Relaxed structures from a DFT study of Co on Ge's site at the 30° Shockley partial in Ge (Fd-3m)

They can include metastable forms and reference structures, such as a clean host or a free molecule. Learned potentials proposed many of the starting structures, and made any amorphous part.

The defect in the dipole's cell (CoGe575, net moment 0.8 μB), relaxed in r2SCAN:
576
Lattice="21.4749 -19.7064 0.976 20.3655 19.7064 -0.8394 0 0 16.0607" pbc="T T T"
Ge 12.511 9.427 -0.337
Ge 28.776 10.242 -0.278
Ge 17.223 6.147 -0.162
Ge 26.501 6.954 -0.178
Ge 19.523 9.42 -0.152
Ge 26.474 9.405 -0.196
Ge 14.849 10.241 -0.22
Ge 14.871 12.714 -0.201
Ge 17.279 3.687 -0.09
Ge 24.256 3.682 -0.065
Ge 24.192 6.137 -0.13
Ge 19.545 6.96 -0.133
Ge 21.843 10.234 -0.148
Ge 21.849 12.695 -0.121
Ge 17.21 13.525 -0.133
Ge 24.165 13.513 -0.148
Ge 17.264 15.989 -0.055
Ge 24.201 15.971 -0.082
Ge 21.95 2.861 -0.044
Ge 19.607 16.809 -0.033
Ge 19.752 -0.415 0.093
Ge 15.199 0.404 0.077
Ge 22.053 0.405 0.076
Ge 19.894 -2.871 0.197
Ge 12.933 -0.43 0.155
Ge 12.97 -2.903 0.287
Ge 26.919 -2.844 0.288
Ge 29.329 -6.941 0.431
Ge 10.747 -6.306 0.459
Ge 31.657 -6.083 0.536
Ge 10.74 -3.898 0.457
Ge 31.67 -3.586 0.479
Ge 8.411 -7.031 0.582
Ge 6.139 -2.897 0.697
Ge 34.026 -2.793 0.803
Ge 6.199 -0.41 0.87
Ge 34.029 -0.278 1.027
Ge 3.941 0.429 0.969
Ge 41.262 -0.423 1.113
Ge 38.969 0.42 1.17
Ge 4.23 2.887 1.199
Ge 6.599 3.689 1.278
Ge 6.647 6.157 1.368
Ge 34.526 3.723 1.484
Ge 34.568 6.173 1.532
Ge 8.995 6.943 1.58
Ge 11.344 10.275 1.642
Ge 13.71 6.139 1.747
Ge 29.968 6.988 1.678
Ge 29.947 9.431 1.696
Ge 9.596 -0.654 1.791
Ge 32.318 2.643 1.772
Ge 11.434 2.811 1.753
Ge 13.754 3.671 1.834
Ge 27.674 6.138 1.815
Ge 16.038 6.962 1.828
Ge 16.024 9.428 1.802
Ge 18.354 10.241 1.85
Ge 25.315 10.224 1.819
Ge 25.312 12.675 1.84
Ge 18.461 2.864 1.942
Ge 25.435 2.866 1.941
Ge 20.775 3.68 1.95
Ge 27.738 3.682 1.882
Ge 20.714 6.138 1.885
Ge 23.029 6.953 1.876
Ge 23.002 9.409 1.857
Ge 18.367 12.705 1.877
Ge 20.695 13.52 1.894
Ge 23.069 16.806 1.948
Ge 25.568 0.409 2.039
Ge 20.745 15.98 1.967
Ge 16.289 -0.42 2.137
Ge 23.264 -0.414 2.07
Ge 11.746 0.383 2.134
Ge 18.59 0.408 2.097
Ge 18.759 -16.812 2.184
Ge 21.083 -15.984 2.165
Ge 21.14 -13.522 2.247
Ge 21.075 -3.689 2.214
Ge 16.423 -2.877 2.228
Ge 23.39 -2.87 2.222
Ge 30.442 -0.195 2.18
Ge 16.513 -12.708 2.302
Ge 23.467 -12.7 2.262
Ge 16.52 -10.252 2.331
Ge 23.491 -10.234 2.297
Ge 18.833 -9.426 2.293
Ge 25.823 -9.412 2.346
Ge 18.814 -6.968 2.281
Ge 25.823 -6.939 2.329
Ge 14.173 -6.169 2.346
Ge 21.128 -6.147 2.272
Ge 14.13 -3.713 2.292
Ge 28.147 -3.613 2.333
Ge 28.158 -6.099 2.412
Ge 9.58 -3.012 2.43
Ge 30.492 -2.719 2.432
Ge 30.491 -10.276 2.513
Ge 11.897 -9.469 2.455
Ge 11.882 -7.028 2.478
Ge 32.833 -6.944 2.575
Ge 7.255 -6.223 2.608
Ge 7.275 -3.783 2.65
Co 32.574 0.492 2.566
Ge 35.173 -6.135 2.758
Ge 35.201 -3.657 2.824
Ge 7.574 0.376 2.796
Ge 37.563 -2.871 2.92
Ge 2.822 -0.426 2.969
Ge 0.536 0.419 3.026
Ge 37.696 -0.395 3.108
Ge 35.377 0.466 3.181
Ge 7.799 2.824 3.268
Ge 35.684 2.909 3.45
Ge 10.175 6.083 3.624
Ge 33.422 6.99 3.56
Ge 10.171 3.585 3.685
Ge 31.138 3.785 3.661
Ge 31.103 6.213 3.673
Ge 12.51 6.941 3.726
Ge 12.511 9.428 3.678
Ge 28.792 10.225 3.733
Ge 26.512 6.96 3.827
Ge 26.479 9.412 3.815
Ge 14.845 10.255 3.791
Ge 14.858 12.734 3.808
Ge 14.95 2.854 3.886
Ge 28.881 2.872 3.903
Ge 17.273 3.679 3.927
Ge 24.262 3.68 3.943
Ge 17.217 6.141 3.853
Ge 24.203 6.137 3.882
Ge 19.54 6.957 3.882
Ge 19.522 9.418 3.86
Ge 21.844 10.235 3.865
Ge 21.856 12.696 3.889
Ge 17.2 13.535 3.879
Ge 24.176 13.513 3.863
Ge 24.222 15.973 3.926
Ge 28.927 0.403 4.031
Ge 21.957 2.862 3.968
Ge 17.245 16.002 3.953
Ge 19.586 16.816 3.981
Ge 19.8 -0.413 4.095
Ge 26.655 -0.41 4.094
Ge 15.076 0.401 4.125
Ge 22.101 0.406 4.075
Ge 22.215 -16.816 4.166
Ge 17.625 -15.98 4.217
Ge 24.555 -15.986 4.189
Ge 17.597 -3.697 4.235
Ge 19.901 -2.871 4.21
Ge 12.767 -0.456 4.232
Ge 17.667 -13.525 4.291
Ge 24.619 -13.523 4.274
Ge 19.981 -12.701 4.262
Ge 26.958 -12.711 4.34
Ge 19.995 -10.243 4.297
Ge 15.364 -9.433 4.348
Ge 22.315 -9.424 4.301
Ge 15.345 -6.979 4.341
Ge 22.298 -6.965 4.288
Ge 17.651 -6.153 4.289
Ge 24.62 -6.15 4.319
Ge 24.572 -3.692 4.252
Ge 12.972 -2.905 4.308
Ge 26.887 -2.855 4.295
Ge 13.065 -10.281 4.429
Ge 26.987 -10.24 4.368
Ge 29.338 -6.94 4.446
Ge 29.325 -9.425 4.49
Ge 10.7 -6.178 4.482
Ge 31.672 -6.089 4.55
Ge 10.683 -3.714 4.487
Ge 31.687 -3.598 4.489
Ge 8.408 -7.031 4.597
Ge 6.183 -2.928 4.701
Ge 6.397 -0.46 4.816
Ge 34.06 -2.834 4.851
Ge 4.094 0.408 4.93
Ge 32.176 0.637 4.918
Ge 41.162 -0.414 5.128
Ge 34.338 -0.389 5.242
Ge 38.85 0.422 5.179
Ge 4.253 2.877 5.2
Ge 6.614 3.681 5.272
Ge 6.656 6.152 5.371
Ge 34.559 3.771 5.479
Ge 32.269 2.963 5.641
Ge 34.58 6.205 5.552
Ge 9.001 6.942 5.59
Ge 29.968 6.98 5.724
Ge 29.949 9.424 5.729
Ge 11.345 10.273 5.659
Ge 11.404 2.793 5.783
Ge 13.7 6.126 5.766
Ge 27.664 6.153 5.837
Ge 16.031 6.955 5.841
Ge 16.022 9.424 5.809
Ge 25.314 10.22 5.833
Ge 13.738 3.653 5.854
Ge 27.71 3.703 5.89
Ge 20.717 6.138 5.897
Ge 23.031 6.952 5.886
Ge 23.001 9.408 5.869
Ge 18.353 10.238 5.86
Ge 18.37 12.703 5.881
Ge 25.307 12.67 5.86
Ge 20.699 13.52 5.901
Ge 23.078 16.809 5.949
Ge 30.221 -0.361 6.015
Ge 18.466 2.864 5.954
Ge 25.418 2.866 5.966
Ge 20.778 3.68 5.962
Ge 20.751 15.982 5.967
Ge 16.327 -0.421 6.103
Ge 23.233 -0.415 6.121
Ge 18.618 0.408 6.08
Ge 25.524 0.411 6.099
Ge 18.738 -16.819 6.209
Ge 21.066 -15.99 6.187
Ge 21.072 -3.689 6.231
Ge 16.428 -2.879 6.234
Ge 23.384 -2.871 6.238
Ge 21.127 -13.528 6.263
Ge 16.522 -12.69 6.313
Ge 23.454 -12.705 6.28
Ge 16.525 -10.239 6.346
Ge 23.48 -10.242 6.313
Ge 18.836 -9.42 6.309
Ge 18.814 -6.965 6.301
Ge 25.806 -6.961 6.342
Ge 21.127 -6.147 6.289
Ge 14.135 -3.717 6.312
Ge 28.103 -3.665 6.34
Ge 11.577 0.357 6.257
Ge 11.897 -9.474 6.44
Ge 25.81 -9.427 6.363
Ge 11.886 -7.035 6.44
Ge 14.179 -6.173 6.353
Ge 28.135 -6.134 6.422
Ge 30.428 -2.798 6.414
Ge 30.493 -10.277 6.526
Ge 32.835 -6.947 6.595
Ge 7.248 -6.229 6.628
Ge 9.549 -3.002 6.578
Ge 7.254 -3.791 6.698
Ge 35.176 -6.146 6.793
Ge 35.216 -3.673 6.876
Ge 2.874 -0.42 6.911
Ge 7.393 0.413 6.916
Ge 37.575 -2.877 6.955
Ge 0.578 0.419 6.973
Ge 37.717 -0.407 7.211
Ge 9.53 -0.649 7.252
Ge 35.412 0.452 7.328
Ge 7.764 2.847 7.3
Ge 35.644 2.915 7.47
Ge 10.165 6.087 7.643
Ge 33.427 7.01 7.583
Ge 10.153 3.592 7.706
Ge 31.153 3.705 7.714
Ge 31.133 6.161 7.712
Ge 12.504 6.94 7.743
Ge 12.512 9.423 7.693
Ge 28.778 10.237 7.744
Ge 26.499 6.96 7.849
Ge 26.473 9.409 7.833
Ge 14.851 10.239 7.806
Ge 14.876 12.71 7.823
Ge 14.966 2.854 7.899
Ge 28.866 2.893 7.9
Ge 17.281 3.687 7.94
Ge 17.224 6.148 7.865
Ge 24.192 6.139 7.9
Ge 19.547 6.96 7.896
Ge 19.523 9.421 7.874
Ge 21.845 10.234 7.88
Ge 21.849 12.695 7.904
Ge 17.216 13.52 7.892
Ge 24.166 13.512 7.879
Ge 24.201 15.971 7.943
Ge 29.041 0.443 8.011
Ge 21.946 2.861 7.987
Ge 24.25 3.684 7.963
Ge 17.277 15.983 7.965
Ge 19.616 16.81 7.993
Ge 19.752 -0.415 8.125
Ge 26.746 -0.409 8.096
Ge 15.202 0.404 8.108
Ge 22.052 0.405 8.108
Ge 22.228 -16.818 8.17
Ge 17.603 -15.984 8.239
Ge 24.567 -15.991 8.191
Ge 19.894 -2.871 8.227
Ge 12.936 -0.43 8.186
Ge 17.657 -13.525 8.309
Ge 24.623 -13.528 8.28
Ge 19.976 -12.705 8.28
Ge 26.964 -12.722 8.349
Ge 19.994 -10.245 8.312
Ge 22.314 -9.425 8.317
Ge 22.3 -6.965 8.304
Ge 17.642 -6.15 8.307
Ge 24.622 -6.149 8.333
Ge 17.59 -3.692 8.253
Ge 24.57 -3.688 8.268
Ge 12.971 -2.903 8.317
Ge 26.891 -2.863 8.309
Ge 13.049 -10.25 8.449
Ge 26.987 -10.25 8.381
Ge 15.36 -9.431 8.365
Ge 15.335 -6.979 8.36
Ge 29.323 -9.432 8.505
Ge 29.327 -6.947 8.46
Ge 10.748 -6.307 8.488
Ge 10.74 -3.899 8.486
Ge 31.659 -3.593 8.5
Ge 8.413 -7.035 8.608
Ge 31.662 -6.089 8.562
Ge 6.139 -2.899 8.724
Ge 34.033 -2.829 8.886
Ge 6.197 -0.411 8.891
Ge 3.938 0.429 8.985
Ge 41.29 -0.424 9.12
Ge 39.005 0.418 9.17
Ge 4.231 2.886 9.225
Ge 34.246 -0.379 9.349
Ge 6.6 3.688 9.306
Ge 6.646 6.156 9.397
Ge 34.56 3.767 9.525
Ge 34.581 6.205 9.57
Ge 8.995 6.942 9.61
Ge 29.958 7.01 9.716
Ge 29.943 9.447 9.732
Ge 11.345 10.272 9.671
Ge 9.593 -0.654 9.819
Ge 11.433 2.811 9.783
Ge 32.256 2.997 9.766
Ge 13.71 6.138 9.778
Ge 27.667 6.154 9.849
Ge 16.027 9.425 9.829
Ge 25.315 10.226 9.85
Ge 13.754 3.671 9.864
Ge 27.715 3.699 9.915
Ge 20.715 6.14 9.916
Ge 16.039 6.96 9.856
Ge 23.03 6.954 9.908
Ge 23.002 9.41 9.887
Ge 18.357 10.237 9.878
Ge 18.373 12.7 9.903
Ge 25.311 12.677 9.87
Ge 20.699 13.518 9.922
Ge 18.462 2.865 9.974
Ge 25.421 2.867 9.976
Ge 20.776 3.681 9.983
Ge 20.753 15.977 9.994
Ge 23.075 16.806 9.976
Ge 23.253 -0.415 10.113
Ge 30.085 -0.391 10.092
Ge 18.596 0.409 10.133
Ge 25.549 0.411 10.084
Ge 18.762 -16.817 10.213
Ge 21.083 -15.986 10.193
Ge 21.073 -3.688 10.246
Ge 16.293 -0.419 10.17
Ge 11.744 0.382 10.164
Ge 21.138 -13.526 10.275
Ge 16.523 -12.689 10.334
Ge 23.464 -12.708 10.292
Ge 23.482 -10.245 10.327
Ge 18.837 -9.42 10.323
Ge 18.815 -6.964 10.312
Ge 21.128 -6.146 10.303
Ge 14.131 -3.711 10.323
Ge 16.425 -2.876 10.259
Ge 23.385 -2.871 10.254
Ge 16.526 -10.238 10.362
Ge 25.811 -9.43 10.376
Ge 25.801 -6.966 10.358
Ge 14.174 -6.167 10.377
Ge 28.129 -6.144 10.441
Ge 28.087 -3.678 10.361
Ge 30.407 -2.819 10.442
Ge 32.241 0.64 10.398
Ge 30.492 -10.278 10.543
Ge 11.897 -9.463 10.489
Ge 11.882 -7.024 10.51
Ge 9.579 -3.012 10.459
Ge 32.839 -6.948 10.603
Ge 7.258 -6.229 10.638
Ge 7.275 -3.786 10.679
Ge 35.19 -6.164 10.796
Ge 7.567 0.375 10.823
Ge 35.237 -3.697 10.87
Ge 37.605 -2.895 10.955
Ge 2.837 -0.427 10.99
Ge 0.557 0.418 11.044
Ge 37.896 -0.436 11.169
Ge 35.639 0.402 11.254
Ge 7.797 2.823 11.298
Ge 35.7 2.885 11.474
Ge 33.432 7.006 11.601
Ge 10.17 3.584 11.716
Ge 31.111 3.875 11.749
Ge 10.174 6.082 11.655
Ge 31.096 6.281 11.734
Ge 12.512 9.426 11.71
Ge 12.509 6.94 11.757
Ge 26.479 9.416 11.85
Ge 14.85 10.24 11.825
Ge 28.794 10.224 11.775
Ge 14.871 12.712 11.844
Ge 14.95 2.855 11.917
Ge 28.877 2.89 11.921
Ge 17.217 6.142 11.884
Ge 24.204 6.138 11.917
Ge 19.54 6.958 11.914
Ge 26.511 6.965 11.866
Ge 19.522 9.419 11.892
Ge 21.844 10.235 11.897
Ge 21.856 12.696 11.921
Ge 17.211 13.517 11.913
Ge 24.176 13.514 11.895
Ge 21.958 2.864 12.004
Ge 17.273 3.68 11.958
Ge 24.264 3.681 11.984
Ge 17.269 15.978 11.989
Ge 24.223 15.974 11.958
Ge 19.606 16.808 12.013
Ge 19.806 -0.41 12.134
Ge 26.658 -0.409 12.141
Ge 22.109 0.409 12.123
Ge 28.927 0.42 12.086
Ge 22.222 -16.816 12.192
Ge 17.635 -15.981 12.246
Ge 24.56 -15.986 12.217
Ge 19.904 -2.868 12.243
Ge 15.074 0.401 12.155
Ge 17.672 -13.523 12.321
Ge 24.621 -13.524 12.303
Ge 19.987 -12.701 12.292
Ge 19.996 -10.242 12.327
Ge 22.316 -9.424 12.332
Ge 22.297 -6.965 12.32
Ge 24.619 -6.15 12.35
Ge 17.654 -6.149 12.321
Ge 17.6 -3.694 12.267
Ge 24.568 -3.691 12.286
Ge 12.971 -2.904 12.339
Ge 26.884 -2.86 12.332
Ge 12.765 -0.456 12.262
Ge 26.96 -12.712 12.37
Ge 26.987 -10.241 12.398
Ge 15.368 -9.423 12.38
Ge 15.348 -6.973 12.373
Ge 13.07 -10.268 12.464
Ge 29.326 -9.427 12.521
Ge 29.336 -6.943 12.475
Ge 10.699 -6.176 12.514
Ge 10.681 -3.712 12.519
Ge 31.687 -3.594 12.513
Ge 8.408 -7.031 12.634
Ge 31.674 -6.088 12.571
Ge 6.183 -2.929 12.732
Ge 6.394 -0.46 12.849
Ge 34.084 -2.854 12.874
Ge 4.09 0.407 12.966
Ge 32.333 0.63 12.965
Ge 34.483 -0.424 13.236
Ge 41.244 -0.426 13.172
Ge 38.966 0.417 13.231
Ge 4.253 2.877 13.232
Ge 6.614 3.681 13.304
Ge 6.656 6.152 13.403
Ge 34.592 3.764 13.51
Ge 34.595 6.202 13.581
Ge 9.001 6.943 13.621
Ge 32.297 2.977 13.66
Ge 11.344 10.278 13.689
Ge 11.402 2.793 13.814
Ge 13.699 6.126 13.798
Ge 29.973 6.979 13.799
Ge 16.023 9.421 13.846
Ge 29.951 9.426 13.78
Ge 13.736 3.653 13.885
Ge 27.727 3.7 13.932
Ge 20.716 6.14 13.929
Ge 27.67 6.151 13.871
Ge 16.031 6.953 13.874
Ge 23.03 6.954 13.919
Ge 23 9.409 13.902
Ge 18.354 10.236 13.895
Ge 25.313 10.221 13.867
Ge 18.372 12.7 13.921
Ge 25.306 12.672 13.893
Ge 20.701 13.518 13.936
Ge 30.298 -0.346 14.02
Ge 18.465 2.865 13.986
Ge 25.433 2.866 14.002
Ge 20.778 3.682 13.995
Ge 20.754 15.979 14.007
Ge 23.081 16.809 13.985
Ge 16.325 -0.421 14.134
Ge 18.615 0.409 14.112
Ge 18.761 -16.816 14.235
Ge 21.082 -15.983 14.214
Ge 23.262 -0.411 14.167
Ge 25.567 0.413 14.164
Ge 21.136 -13.523 14.294
Ge 16.532 -12.685 14.343
Ge 23.461 -12.7 14.311
Ge 23.485 -10.237 14.344
Ge 18.841 -9.417 14.34
Ge 18.817 -6.961 14.332
Ge 21.131 -6.143 14.322
Ge 14.135 -3.716 14.343
Ge 21.077 -3.685 14.265
Ge 16.428 -2.878 14.265
Ge 23.392 -2.867 14.276
Ge 11.574 0.357 14.287
Ge 16.53 -10.235 14.377
Ge 25.815 -9.42 14.394
Ge 25.812 -6.953 14.372
Ge 14.179 -6.171 14.385
Ge 28.116 -3.652 14.372
Ge 30.449 -2.792 14.446
Ge 11.897 -9.47 14.475
Ge 11.885 -7.031 14.472
Ge 28.143 -6.125 14.451
Ge 30.493 -10.275 14.558
Ge 32.833 -6.939 14.626
Ge 9.548 -3.001 14.61
Ge 7.247 -6.227 14.662
Ge 7.253 -3.789 14.731
Ge 35.182 -6.16 14.82
Ge 35.225 -3.692 14.899
Ge 37.588 -2.892 14.976
Ge 2.884 -0.422 14.961
Ge 0.591 0.417 15.035
Ge 7.389 0.413 14.95
Ge 37.8 -0.428 15.218
Ge 9.527 -0.648 15.284
Ge 35.523 0.435 15.306
Ge 7.763 2.847 15.332
Ge 35.674 2.904 15.501
Ge 33.433 7.002 15.61
Ge 10.152 3.592 15.737
Ge 10.165 6.087 15.674
Ge 31.235 3.61 15.817
Ge 31.164 6.098 15.761
Ge 12.503 6.942 15.773
Ge 14.964 2.854 15.929
Ge 28.91 2.882 15.926
Ge 26.857 -0.39 16.15
Ge 29.206 0.451 16.119
Ge 22.231 -16.816 16.205
Ge 24.57 -15.989 16.224
Ge 17.62 -15.98 16.262
Ge 17.666 -13.523 16.338
Ge 24.626 -13.526 16.312
Ge 19.983 -12.7 16.311
Ge 20 -10.24 16.344
Ge 22.32 -9.418 16.349
Ge 22.31 -6.957 16.335
Ge 17.642 -6.151 16.337
Ge 17.589 -3.693 16.283
Ge 24.591 -3.674 16.301
Ge 26.965 -12.719 16.381
Ge 26.989 -10.246 16.412
Ge 15.361 -9.434 16.396
Ge 15.335 -6.981 16.391
Ge 24.635 -6.136 16.365
Ge 13.051 -10.255 16.478
Ge 29.324 -9.427 16.537
